Relaxed structures: Pnma Cr3C(001) on I4/mcm Nb5Si3(100)

3 cells of Cr3C(001) on 2 of Nb5Si3(100), with [100] along [001]; the film is strained by +2.0% and −2.6% in the plane and +0.5% along its normal. The learned potential PET-MAD placed the film on the substrate, for up to three pairs of terminations. DFT then relaxed up to 6 Å on each side of the interface, with the rest of the substrate held and the rest of the film rigid, and the same atoms of each slab alone.

The interface (36 C, 108 Cr, 60 Nb and 36 Si atoms), relaxed in r2SCAN+rVV10:
240
Lattice="5.0515 0 0 0 20.0617 0 0 0 43.2" pbc="T T F"
Si 5.049 1.534 7.534
Si 2.522 8.493 7.531
Si 5.049 11.565 7.534
Si 2.522 18.524 7.531
Nb 0 4.095 8.139
Nb 2.521 5.937 8.135
Nb 0 14.126 8.139
Nb 2.521 15.968 8.135
Nb 2.526 0.841 8.562
Nb 0.003 9.186 8.565
Nb 2.526 10.871 8.562
Nb 0.003 19.217 8.565
Si 2.526 3.43 9.101
Si 5.046 6.596 9.098
Si 2.526 13.461 9.101
Si 5.046 16.627 9.098
Nb 0.004 2.236 10.072
Nb 2.523 7.793 10.072
Nb 0.004 12.267 10.072
Nb 2.523 17.824 10.072
Si 1.264 0 10.749
Si 3.789 -0.001 10.748
Si 1.264 10.03 10.749
Si 3.789 10.03 10.748
Nb 1.262 5.017 10.809
Nb 3.787 5.015 10.812
Nb 1.262 15.048 10.809
Nb 3.787 15.046 10.812
Nb 2.529 2.214 11.563
Nb 5.05 7.817 11.559
Nb 2.529 12.245 11.563
Nb 5.05 17.848 11.559
Si 0.003 3.367 12.45
Si 2.524 6.663 12.45
Si 0.003 13.398 12.45
Si 2.524 16.694 12.45
Nb 0 0.765 12.975
Nb 2.526 9.265 12.975
Nb 0 10.796 12.975
Nb 2.526 19.296 12.975
Nb 2.526 4.25 13.597
Nb 0 5.781 13.597
Nb 2.526 14.281 13.597
Nb 0 15.812 13.597
Si 2.526 1.65 14.143
Si 0 8.381 14.143
Si 2.526 11.681 14.143
Si 0 18.411 14.143
Nb 0 2.819 15.028
Nb 2.526 7.212 15.028
Nb 0 12.85 15.028
Nb 2.526 17.243 15.028
Nb 1.263 0 15.793
Nb 3.789 0 15.793
Si 1.263 5.015 15.793
Si 3.789 5.015 15.793
Nb 1.263 10.031 15.793
Nb 3.789 10.031 15.793
Si 1.263 15.046 15.793
Si 3.789 15.046 15.793
Nb 2.501 2.813 16.575
Nb 5.034 7.213 16.567
Nb 2.547 12.842 16.556
Nb 0.005 17.252 16.555
Si 2.557 8.393 17.436
Si 5.013 1.635 17.488
Si 0.013 11.669 17.454
Si 2.494 18.428 17.456
Nb 4.983 4.234 17.983
Nb 2.478 5.769 17.972
Nb 0.085 14.26 17.989
Nb 2.602 15.829 17.978
Nb 2.417 0.762 18.684
Nb 0.099 9.269 18.652
Nb 2.592 10.783 18.683
Nb 4.968 19.307 18.713
Si 0.006 6.658 19.132
Si 2.668 13.4 19.113
Si 0.108 16.683 19.092
Si 2.321 3.349 19.157
Nb 2.564 7.815 20.008
Nb 0.177 12.197 20.03
Nb 2.522 17.891 20.04
Nb 4.78 2.242 20.109
Nb 3.556 5.115 20.645
Si 3.9 9.982 20.834
Nb 4.073 14.973 20.77
Nb 1.541 15.118 20.796
Si 1.056 0.041 20.95
Nb 1.012 4.946 20.912
Si 1.435 10.029 21.001
Si 3.664 20.056 20.999
Nb 0.107 7.789 21.493
Nb 2.846 12.337 21.518
Nb 0.112 17.702 21.497
Nb 2.12 2.261 21.591
Cr 2.862 8.383 22.624
Cr 0.655 13.066 22.578
Cr 2.98 16.975 22.686
Cr 2.191 6.25 22.831
Cr 2.265 19.233 22.83
Cr 4.099 1.517 22.938
Cr 3.824 3.992 22.908
Cr 3.265 14.602 23.099
Cr 3.871 10.563 23.223
Cr 4.509 6.059 23.448
Cr 1.109 10.711 23.397
Cr 0.606 15.245 23.383
Cr 4.559 19.383 23.517
Cr 1.006 3.954 23.579
Cr 1.092 1.249 23.757
C 2.59 2.679 23.955
Cr 0.675 8.158 23.988
Cr 0.741 17.426 23.977
Cr 4.18 12.599 24.122
C 2.416 9.378 24.272
C 2.305 16.014 24.274
C 1.18 5.975 24.531
C 1.066 12.536 24.644
C 1.264 19.384 24.625
Cr 2.756 4.72 25.027
Cr 2.864 0.58 25.054
Cr 4.289 2.675 25.095
Cr 2.756 7.278 25.073
Cr 2.434 13.951 25.12
Cr 2.821 18.086 25.07
Cr 4.155 9.281 25.24
Cr 2.547 11.313 25.211
Cr 4.088 16.017 25.195
Cr 0.253 0.585 25.907
Cr 1.748 2.683 25.86
Cr 0.22 4.708 25.857
Cr 0.118 13.982 25.909
Cr 0.231 7.104 25.962
Cr 0.122 11.35 25.976
Cr 0.232 18.229 25.996
Cr 1.618 9.292 26.084
Cr 1.601 16.029 26.07
C 3.624 12.697 26.308
C 3.674 5.954 26.352
C 3.698 19.409 26.383
C 5.039 2.65 26.934
C 4.9 15.987 27.04
C 4.916 9.357 27.074
Cr 3.466 1.387 27.354
Cr 3.46 3.919 27.352
Cr 1.953 5.967 27.372
Cr 3.432 8.025 27.384
Cr 3.394 10.637 27.411
Cr 1.901 12.674 27.374
Cr 3.381 14.706 27.372
Cr 3.424 17.315 27.38
Cr 1.967 19.384 27.382
Cr 0.91 1.376 28.198
Cr 0.909 3.908 28.199
Cr 4.448 5.986 28.211
Cr 0.91 8.063 28.198
Cr 0.909 10.595 28.199
Cr 4.448 12.673 28.211
Cr 0.91 14.75 28.198
Cr 0.909 17.282 28.199
Cr 4.448 19.361 28.211
C 2.446 2.642 28.61
C 2.446 9.329 28.61
C 2.446 16.016 28.61
C 1.151 5.986 29.215
C 1.151 12.674 29.215
C 1.151 19.361 29.215
Cr 2.687 0.563 29.628
Cr 4.2 2.643 29.616
Cr 2.687 4.721 29.628
Cr 2.687 7.25 29.628
Cr 4.2 9.331 29.616
Cr 2.687 11.408 29.628
Cr 2.687 13.938 29.628
Cr 4.2 16.018 29.616
Cr 2.687 18.095 29.628
Cr 0.16 0.562 30.443
Cr 0.163 4.723 30.444
Cr 0.16 7.249 30.443
Cr 0.163 11.41 30.444
Cr 0.16 13.937 30.443
Cr 0.163 18.097 30.444
Cr 1.674 2.642 30.458
Cr 1.674 9.329 30.458
Cr 1.674 16.017 30.458
C 3.677 5.987 30.895
C 3.677 12.674 30.895
C 3.677 19.362 30.895
C 4.976 2.642 31.438
C 4.976 9.329 31.438
C 4.976 16.016 31.438
Cr 3.426 1.354 31.844
Cr 3.423 3.932 31.845
Cr 3.426 8.041 31.844
Cr 3.423 10.619 31.845
Cr 3.426 14.728 31.844
Cr 3.423 17.306 31.845
Cr 1.923 5.985 31.878
Cr 1.923 12.672 31.878
Cr 1.923 19.36 31.878
Cr 0.844 1.349 32.719
Cr 0.844 3.936 32.716
Cr 0.844 8.036 32.719
Cr 0.844 10.623 32.716
Cr 0.844 14.723 32.719
Cr 0.844 17.311 32.716
Cr 4.492 5.987 32.758
Cr 4.492 12.675 32.758
Cr 4.492 19.362 32.758
C 2.411 2.64 32.978
C 2.411 9.328 32.978
C 2.411 16.015 32.978
C 1.205 5.989 33.765
C 1.205 12.676 33.765
C 1.205 19.363 33.765
Cr 2.714 0.62 34.076
Cr 2.713 4.673 34.078
Cr 2.714 7.307 34.076
Cr 2.713 11.36 34.078
Cr 2.714 13.994 34.076
Cr 2.713 18.047 34.078
Cr 4.111 2.647 34.154
Cr 4.111 9.335 34.154
Cr 4.111 16.022 34.154
Cr 1.706 2.647 34.822
Cr 1.706 9.334 34.822
Cr 1.706 16.021 34.822
Cr 0.136 0.69 34.906
Cr 0.135 4.602 34.906
C 3.852 5.989 34.881
Cr 0.136 7.377 34.906
Cr 0.135 11.289 34.906
C 3.852 12.676 34.881
Cr 0.136 14.065 34.906
Cr 0.135 17.976 34.906
C 3.852 19.364 34.881
C 0.103 2.648 35.701
C 0.103 9.336 35.701
C 0.103 16.023 35.701

The strained slab of Pnma Cr3C(001) alone (36 C and 108 Cr atoms), relaxed in r2SCAN+rVV10:
144
Lattice="5.0515 0 0 0 20.0617 0 0 0 25.92" pbc="T T F"
Cr 1.684 5.976 6.599
Cr 1.692 12.693 6.59
Cr 3.24 1.21 6.69
Cr 3.538 3.788 6.734
Cr 3.424 8.013 6.726
Cr 3.5 10.599 6.744
Cr 3.543 14.879 6.742
Cr 3.231 17.455 6.708
Cr 1.616 19.39 6.657
Cr 0.489 1.39 7.375
Cr 0.676 3.995 7.404
Cr 4.061 5.93 7.414
Cr 0.595 7.984 7.379
Cr 0.646 10.692 7.388
Cr 4.059 12.72 7.384
Cr 0.678 14.672 7.406
Cr 0.462 17.297 7.389
Cr 4.079 19.389 7.541
C 2.142 2.598 7.742
C 2.153 9.318 7.73
C 2.127 16.071 7.743
C 0.859 5.996 8.344
C 0.857 12.675 8.331
C 0.877 19.362 8.435
Cr 2.392 0.643 8.801
Cr 3.919 2.658 8.783
Cr 2.442 4.697 8.785
Cr 2.43 7.318 8.773
Cr 3.941 9.337 8.789
Cr 2.443 11.361 8.769
Cr 2.447 13.965 8.782
Cr 3.913 16.009 8.787
Cr 2.397 18.026 8.788
Cr 1.407 2.654 9.644
Cr 4.976 4.719 9.64
Cr 4.961 7.252 9.625
Cr 1.428 9.334 9.637
Cr 4.966 11.418 9.621
Cr 4.975 13.94 9.633
Cr 1.409 16.015 9.647
Cr 4.955 0.596 9.658
Cr 4.953 18.077 9.656
C 3.406 6 10.027
C 3.405 12.668 10.035
C 3.411 19.364 9.99
C 4.702 2.654 10.644
C 4.718 9.335 10.633
C 4.703 16.014 10.643
Cr 3.165 3.932 11.045
Cr 1.674 5.993 11.045
Cr 1.674 12.673 11.047
Cr 3.167 14.736 11.047
Cr 1.673 19.364 11.038
Cr 3.163 1.379 11.056
Cr 3.175 8.06 11.053
Cr 3.175 10.611 11.051
Cr 3.163 17.29 11.056
Cr 0.647 1.381 11.869
Cr 0.647 3.913 11.869
Cr 4.186 5.991 11.882
Cr 0.647 8.068 11.869
Cr 0.647 10.6 11.869
Cr 4.186 12.678 11.882
Cr 0.647 14.755 11.869
Cr 0.647 17.287 11.869
Cr 4.186 19.366 11.882
C 2.183 2.647 12.28
C 2.183 9.334 12.28
C 2.183 16.021 12.28
C 0.889 5.991 12.885
C 0.889 12.679 12.885
C 0.889 19.366 12.885
Cr 2.424 0.568 13.298
Cr 3.938 2.648 13.286
Cr 2.424 4.726 13.298
Cr 2.424 7.255 13.298
Cr 3.938 9.336 13.286
Cr 2.424 11.413 13.298
Cr 2.424 13.943 13.298
Cr 3.938 16.023 13.286
Cr 2.424 18.1 13.298
Cr 4.949 0.567 14.114
Cr 1.411 2.647 14.128
Cr 4.952 4.728 14.115
Cr 4.949 7.254 14.114
Cr 1.411 9.335 14.128
Cr 4.952 11.415 14.115
Cr 4.949 13.942 14.114
Cr 1.411 16.022 14.128
Cr 4.952 18.102 14.115
C 3.415 5.992 14.566
C 3.415 12.68 14.566
C 3.415 19.367 14.566
C 4.713 2.647 15.108
C 4.713 9.334 15.108
C 4.713 16.021 15.108
Cr 3.163 1.359 15.514
Cr 3.161 3.937 15.515
Cr 1.66 5.99 15.548
Cr 3.163 8.046 15.514
Cr 3.161 10.624 15.515
Cr 1.66 12.678 15.548
Cr 3.163 14.733 15.514
Cr 3.161 17.312 15.515
Cr 1.66 19.365 15.548
Cr 0.581 1.354 16.389
Cr 0.581 3.941 16.387
Cr 4.229 5.992 16.428
Cr 0.581 8.041 16.389
Cr 0.581 10.628 16.387
Cr 4.229 12.68 16.428
Cr 0.581 14.728 16.389
Cr 0.581 17.316 16.387
Cr 4.229 19.367 16.428
C 2.148 2.645 16.648
C 2.148 9.333 16.648
C 2.148 16.02 16.648
C 0.943 5.994 17.436
C 0.943 12.681 17.436
C 0.943 19.369 17.436
Cr 2.451 0.625 17.747
Cr 2.45 4.678 17.748
Cr 2.451 7.312 17.747
Cr 2.45 11.365 17.748
Cr 2.451 13.999 17.747
Cr 2.45 18.052 17.748
Cr 3.848 2.652 17.824
Cr 3.848 9.34 17.824
Cr 3.848 16.027 17.824
Cr 1.443 2.652 18.492
Cr 1.443 9.339 18.492
Cr 1.443 16.026 18.492
Cr 4.924 0.695 18.576
Cr 4.923 4.607 18.576
C 3.589 5.994 18.551
Cr 4.924 7.382 18.576
Cr 4.923 11.294 18.576
C 3.589 12.681 18.551
Cr 4.924 14.07 18.576
Cr 4.923 17.981 18.576
C 3.589 19.369 18.551
C 4.892 2.654 19.372
C 4.892 9.341 19.372
C 4.892 16.028 19.372

The interface (36 C, 108 Cr, 60 Nb and 36 Si atoms), relaxed in r2SCAN+rVV10:
240
Lattice="5.0515 0 0 0 20.0617 0 0 0 40.96" pbc="T T F"
Si 5.049 1.534 6.78
Si 2.522 8.493 6.777
Si 5.049 11.565 6.78
Si 2.522 18.524 6.777
Nb 0 4.095 7.384
Nb 2.521 5.937 7.38
Nb 0 14.126 7.384
Nb 2.521 15.968 7.38
Nb 2.526 0.841 7.807
Nb 0.003 9.186 7.811
Nb 2.526 10.871 7.807
Nb 0.003 19.217 7.811
Si 2.526 3.43 8.347
Si 5.046 6.596 8.343
Si 2.526 13.461 8.347
Si 5.046 16.627 8.343
Nb 0.004 2.236 9.318
Nb 2.523 7.793 9.317
Nb 0.004 12.267 9.318
Nb 2.523 17.824 9.317
Si 1.264 0 9.995
Si 3.789 -0.001 9.993
Si 1.264 10.03 9.995
Si 3.789 10.03 9.993
Nb 1.262 5.017 10.055
Nb 3.787 5.015 10.057
Nb 1.262 15.048 10.055
Nb 3.787 15.046 10.057
Nb 2.529 2.214 10.808
Nb 5.05 7.817 10.804
Nb 2.529 12.245 10.808
Nb 5.05 17.848 10.804
Si 0.003 3.367 11.695
Si 2.524 6.663 11.695
Si 0.003 13.398 11.695
Si 2.524 16.694 11.695
Nb 0 0.765 12.22
Nb 2.526 9.265 12.22
Nb 0 10.796 12.22
Nb 2.526 19.296 12.22
Nb 2.526 4.25 12.842
Nb 0 5.781 12.842
Nb 2.526 14.281 12.842
Nb 0 15.812 12.842
Si 2.526 1.65 13.389
Si 0 8.381 13.389
Si 2.526 11.681 13.389
Si 0 18.411 13.389
Nb 0 2.819 14.273
Nb 2.526 7.212 14.273
Nb 0 12.85 14.273
Nb 2.526 17.243 14.273
Nb 1.263 0 15.039
Nb 3.789 0 15.039
Si 1.263 5.015 15.039
Si 3.789 5.015 15.039
Nb 1.263 10.031 15.039
Nb 3.789 10.031 15.039
Si 1.263 15.046 15.039
Si 3.789 15.046 15.039
Nb 2.518 2.81 15.823
Nb 5.024 7.219 15.822
Nb 2.526 12.835 15.786
Nb 0.008 17.249 15.795
Si 0.067 1.626 16.7
Si 2.483 8.392 16.739
Si 5.019 11.661 16.694
Si 2.553 18.44 16.666
Nb 5.005 4.228 17.229
Nb 2.441 5.803 17.243
Nb 0.063 14.244 17.207
Nb 2.573 15.852 17.226
Nb 2.744 0.779 17.932
Nb 4.932 9.268 17.908
Nb 2.405 10.801 17.91
Nb 0.224 19.304 17.936
Si 2.673 13.428 18.313
Si 0.076 16.617 18.32
Si 2.537 3.415 18.391
Si 4.851 6.658 18.401
Nb 2.97 17.911 19.184
Nb 0.158 2.133 19.293
Nb 5.025 12.227 19.274
Nb 2.189 7.808 19.402
Nb 0.959 4.863 19.945
Nb 1.268 14.879 19.922
Si 1.591 0.007 20.137
Si 3.618 10.049 20.071
Nb 3.797 15.164 20.231
Nb 3.449 5.204 20.288
Si 1.124 10.097 20.263
Si 4.184 19.913 20.386
Nb 0.807 17.621 20.629
Nb 2.804 2.303 20.733
Nb 2.607 12.349 20.689
Nb 4.642 7.857 20.778
C 2.717 7.283 21.593
C 2.263 14.192 21.891
Cr 0.528 1.911 21.994
Cr 0.521 13.063 22.02
Cr 1.175 6.17 22.115
Cr 4.609 10.856 22.124
Cr 4.067 17.513 22.135
Cr 4.687 3.973 22.234
Cr 1.316 8.704 22.309
C 2.154 0.84 22.395
Cr 0.771 15.538 22.393
Cr 0.796 19.491 22.411
Cr 1.983 4.169 22.753
Cr 1.904 10.786 22.826
Cr 3.565 6.141 22.978
Cr 3.51 8.778 23.015
Cr 3.21 15.466 23.063
Cr 3.289 19.544 23.109
Cr 3.225 12.91 23.153
Cr 3.286 2.106 23.267
C 0.026 7.417 23.337
Cr 1.647 17.556 23.297
C 4.78 14.185 23.509
C 4.783 0.766 23.557
C 3.647 10.797 23.883
C 3.667 4.147 23.957
C 3.517 17.484 24.071
Cr 0.231 5.369 24.393
Cr 1.702 7.413 24.437
Cr 0.201 9.532 24.385
Cr 0.161 12.06 24.39
Cr 1.537 0.792 24.463
Cr 0.183 2.838 24.452
Cr 1.499 14.101 24.5
Cr 5.032 16.185 24.491
Cr 5.029 18.789 24.554
Cr 4.207 7.441 25.213
Cr 2.687 9.524 25.212
Cr 2.684 2.941 25.303
Cr 2.708 5.384 25.254
Cr 2.668 11.971 25.261
Cr 4.071 14.116 25.339
Cr 2.584 16.175 25.329
Cr 2.6 18.766 25.346
Cr 4.106 0.772 25.4
C 1.112 4.143 25.715
C 1.091 10.776 25.698
C 1.057 17.468 25.663
C 2.338 0.743 26.326
C 2.446 7.449 26.279
C 2.334 14.134 26.334
Cr 0.851 2.05 26.717
Cr 4.43 4.12 26.719
Cr 0.877 6.178 26.688
Cr 0.873 8.713 26.676
Cr 4.415 10.779 26.711
Cr 0.833 12.832 26.7
Cr 0.807 15.411 26.711
Cr 4.383 17.469 26.719
Cr 0.824 19.536 26.724
Cr 3.375 2.023 27.531
Cr 1.863 4.102 27.544
Cr 3.376 6.179 27.531
Cr 3.375 8.71 27.531
Cr 1.863 10.789 27.544
Cr 3.376 12.866 27.531
Cr 3.375 15.398 27.531
Cr 1.863 17.476 27.544
Cr 3.376 19.553 27.531
C 4.912 0.757 27.942
C 4.912 7.445 27.942
C 4.912 14.132 27.942
C 3.617 4.102 28.547
C 3.617 10.789 28.547
C 3.617 17.476 28.547
Cr 1.615 0.759 28.948
Cr 1.615 7.446 28.948
Cr 1.615 14.133 28.948
Cr 0.101 2.836 28.961
Cr 0.101 5.366 28.96
Cr 0.101 9.524 28.961
Cr 0.101 12.053 28.96
Cr 0.101 16.211 28.961
Cr 0.101 18.74 28.96
Cr 4.126 0.761 29.777
Cr 2.643 2.828 29.811
Cr 2.642 5.377 29.811
Cr 4.126 7.448 29.777
Cr 2.643 9.515 29.811
Cr 2.642 12.064 29.811
Cr 4.126 14.135 29.777
Cr 2.643 16.203 29.811
Cr 2.642 18.751 29.811
C 1.111 4.104 30.214
C 1.111 10.791 30.214
C 1.111 17.478 30.214
C 2.389 0.758 30.766
C 2.389 7.445 30.766
C 2.389 14.132 30.766
Cr 0.826 2.019 31.211
Cr 4.414 4.101 31.207
Cr 0.826 6.186 31.207
Cr 0.826 8.706 31.211
Cr 4.414 10.789 31.207
Cr 0.826 12.873 31.207
Cr 0.826 15.393 31.211
Cr 4.414 17.476 31.207
Cr 0.826 19.56 31.207
Cr 3.328 2.025 32.053
Cr 1.911 4.104 32.085
Cr 3.329 6.179 32.056
Cr 3.328 8.713 32.053
Cr 1.911 10.791 32.085
Cr 3.329 12.866 32.056
Cr 3.328 15.4 32.053
Cr 1.911 17.479 32.085
Cr 3.329 19.554 32.056
C 4.932 0.757 32.48
C 4.932 7.445 32.48
C 4.932 14.132 32.48
C 3.71 4.103 33.058
C 3.71 10.791 33.058
C 3.71 17.478 33.058
Cr 0.136 2.757 33.448
Cr 0.138 5.448 33.448
Cr 0.136 9.445 33.448
Cr 0.138 12.136 33.448
Cr 0.136 16.132 33.448
Cr 0.138 18.823 33.448
Cr 1.614 0.759 33.544
Cr 1.614 7.446 33.544
Cr 1.614 14.133 33.544
Cr 2.637 2.743 34.126
Cr 2.641 5.457 34.127
Cr 2.637 9.431 34.126
Cr 2.641 12.145 34.127
Cr 2.637 16.118 34.126
Cr 2.641 18.832 34.127
Cr 4.018 0.761 34.232
C 1.274 4.102 34.182
Cr 4.018 7.448 34.232
C 1.274 10.79 34.182
Cr 4.018 14.135 34.232
C 1.274 17.477 34.182

The strained slab of Pnma Cr3C(001) alone (36 C and 108 Cr atoms), relaxed in r2SCAN+rVV10:
144
Lattice="5.0515 0 0 0 20.0617 0 0 0 25.6" pbc="T T F"
C 2.155 0.756 6.825
Cr 4.404 4.099 6.843
C 2.154 7.443 6.825
Cr 4.404 10.786 6.843
C 2.154 14.13 6.825
Cr 4.404 17.473 6.843
Cr 0.812 2.141 6.923
Cr 0.812 6.057 6.923
Cr 0.812 8.828 6.923
Cr 0.811 12.744 6.923
Cr 0.812 15.516 6.923
Cr 0.812 19.431 6.923
Cr 3.302 2.072 7.604
Cr 3.302 6.127 7.604
Cr 3.302 8.759 7.603
Cr 3.302 12.814 7.604
Cr 3.302 15.446 7.604
Cr 3.302 19.501 7.604
Cr 1.773 4.099 7.708
Cr 1.773 10.786 7.707
Cr 1.773 17.473 7.707
C 4.786 0.755 8.006
C 4.786 7.443 8.006
C 4.786 14.13 8.006
C 3.611 4.099 8.615
C 3.611 10.787 8.614
C 3.611 17.474 8.614
Cr 1.554 0.756 8.988
Cr 0.107 2.798 9.028
Cr 0.108 5.401 9.027
Cr 1.554 7.443 8.987
Cr 0.107 9.485 9.027
Cr 0.108 12.088 9.027
Cr 1.554 14.13 8.988
Cr 0.107 16.172 9.027
Cr 0.108 18.775 9.027
Cr 4.117 0.756 9.867
Cr 2.646 2.81 9.868
Cr 2.646 5.388 9.867
Cr 4.118 7.443 9.867
Cr 2.646 9.498 9.867
Cr 2.646 12.075 9.867
Cr 4.118 14.13 9.867
Cr 2.646 16.185 9.867
Cr 2.646 18.762 9.867
C 1.1 4.099 10.244
C 1.1 10.786 10.244
C 1.1 17.474 10.244
C 2.356 0.756 10.851
C 2.356 7.443 10.851
C 2.356 14.13 10.851
Cr 0.835 2.031 11.268
Cr 4.399 4.099 11.27
Cr 0.836 6.168 11.268
Cr 0.835 8.719 11.268
Cr 4.398 10.787 11.27
Cr 0.836 12.855 11.268
Cr 0.835 15.406 11.268
Cr 4.399 17.474 11.27
Cr 0.836 19.542 11.268
Cr 3.366 2.021 12.089
Cr 1.853 4.1 12.102
Cr 3.366 6.177 12.089
Cr 3.366 8.709 12.089
Cr 1.853 10.787 12.102
Cr 3.366 12.864 12.089
Cr 3.366 15.396 12.089
Cr 1.853 17.474 12.102
Cr 3.366 19.551 12.089
C 4.902 0.756 12.5
C 4.902 7.443 12.5
C 4.902 14.13 12.5
C 3.608 4.1 13.105
C 3.608 10.787 13.105
C 3.608 17.475 13.105
Cr 1.605 0.757 13.506
Cr 0.092 2.835 13.518
Cr 0.091 5.364 13.518
Cr 1.605 7.444 13.506
Cr 0.092 9.522 13.518
Cr 0.091 12.051 13.518
Cr 1.605 14.132 13.506
Cr 0.092 16.209 13.518
Cr 0.091 18.738 13.518
Cr 4.116 0.759 14.335
Cr 4.116 7.446 14.335
Cr 4.116 14.134 14.335
Cr 2.633 2.826 14.369
Cr 2.632 5.375 14.369
Cr 2.633 9.514 14.369
Cr 2.632 12.062 14.369
Cr 2.633 16.201 14.369
Cr 2.632 18.749 14.369
C 1.101 4.102 14.772
C 1.101 10.789 14.772
C 1.101 17.477 14.772
C 2.38 0.756 15.324
C 2.38 7.443 15.324
C 2.38 14.13 15.324
Cr 0.816 2.017 15.769
Cr 4.404 4.1 15.765
Cr 0.816 6.184 15.765
Cr 0.816 8.704 15.769
Cr 4.404 10.787 15.765
Cr 0.816 12.871 15.765
Cr 0.816 15.391 15.769
Cr 4.404 17.474 15.765
Cr 0.816 19.558 15.765
Cr 3.318 2.024 16.611
Cr 1.902 4.103 16.643
Cr 3.319 6.178 16.613
Cr 3.318 8.711 16.611
Cr 1.902 10.79 16.643
Cr 3.319 12.865 16.613
Cr 3.318 15.398 16.611
Cr 1.902 17.477 16.643
Cr 3.319 19.552 16.613
C 4.922 0.756 17.038
C 4.922 7.443 17.038
C 4.922 14.13 17.038
C 3.7 4.102 17.616
C 3.7 10.789 17.616
C 3.7 17.476 17.616
Cr 0.126 2.756 18.006
Cr 0.129 5.447 18.006
Cr 0.126 9.443 18.006
Cr 0.129 12.134 18.006
Cr 0.126 16.13 18.006
Cr 0.129 18.821 18.006
Cr 1.604 0.757 18.102
Cr 1.604 7.445 18.102
Cr 1.604 14.132 18.102
Cr 2.628 2.742 18.683
C 1.265 4.101 18.74
Cr 2.631 5.456 18.685
Cr 2.628 9.429 18.683
C 1.265 10.788 18.74
Cr 2.631 12.143 18.685
Cr 2.628 16.116 18.683
C 1.265 17.475 18.74
Cr 2.631 18.83 18.685
Cr 4.009 0.759 18.79
Cr 4.009 7.446 18.79
Cr 4.009 14.133 18.79
